Relaxed crystal structures

Na4Au3Ga (I4/mcm), relaxed in r2SCAN:
{"group": "I4/mcm", "cell": {"a": 11.299, "c": 5.458}, "sites": [["Na", "16k", 0.0904, 0.2209, 0], ["Au", "4a", 0, 0, 0.25], ["Au", "8h", 0.1402, 0.6402, 0], ["Ga", "4b", 0, 0.5, 0.25]]}

Rh4GaGe3 (R3), relaxed in r2SCAN:
{"group": "R3", "cell": {"a": 6.835, "c": 8.482}, "sites": [["Rh", "3a", 0, 0, 0], ["Rh", "9b", 0.0079, 0.7519, 0.4842], ["Ga", "3a", 0, 0, 0.7034], ["Ge", "9b", 0.1025, 0.3868, 0.9183]]}

Sr4GaSi3 (Pmm2), relaxed in PBEsol:
{"group": "Pmm2", "cell": {"a": 4.107, "b": 4.702, "c": 11.441}, "sites": [["Sr", "1a", 0, 0, 0], ["Sr", "1b", 0, 0.5, 0.4927], ["Sr", "1c", 0.5, 0, 0.2744], ["Sr", "1d", 0.5, 0.5, 0.7766], ["Ga", "1a", 0, 0, 0.6982], ["Si", "1b", 0, 0.5, 0.1983], ["Si", "1c", 0.5, 0, 0.5685], ["Si", "1d", 0.5, 0.5, 0.0748]]}

Ca4GaSi3 (Pmm2), relaxed in r2SCAN:
{"group": "Pmm2", "cell": {"a": 4.007, "b": 4.504, "c": 10.803}, "sites": [["Ca", "1a", 0, 0, 0], ["Ca", "1b", 0, 0.5, 0.4955], ["Ca", "1c", 0.5, 0, 0.2742], ["Ca", "1d", 0.5, 0.5, 0.7749], ["Ga", "1a", 0, 0, 0.7043], ["Si", "1b", 0, 0.5, 0.2027], ["Si", "1c", 0.5, 0, 0.5648], ["Si", "1d", 0.5, 0.5, 0.0705]]}

Sr4GaSn3 (Pmm2), relaxed in r2SCAN:
{"group": "Pmm2", "cell": {"a": 4.531, "b": 4.996, "c": 12.02}, "sites": [["Sr", "1a", 0, 0, 0], ["Sr", "1b", 0, 0.5, 0.4898], ["Sr", "1c", 0.5, 0, 0.7189], ["Sr", "1d", 0.5, 0.5, 0.2235], ["Ga", "1a", 0, 0, 0.2833], ["Sn", "1b", 0, 0.5, 0.7807], ["Sn", "1c", 0.5, 0, 0.4268], ["Sn", "1d", 0.5, 0.5, 0.9354]]}

Ba4GaSn3 (Pmm2), relaxed in r2SCAN:
{"group": "Pmm2", "cell": {"a": 4.663, "b": 5.283, "c": 12.68}, "sites": [["Ba", "1a", 0, 0, 0], ["Ba", "1b", 0, 0.5, 0.4954], ["Ba", "1c", 0.5, 0, 0.7234], ["Ba", "1d", 0.5, 0.5, 0.2265], ["Ga", "1a", 0, 0, 0.2911], ["Sn", "1b", 0, 0.5, 0.7896], ["Sn", "1c", 0.5, 0, 0.4258], ["Sn", "1d", 0.5, 0.5, 0.9329]]}
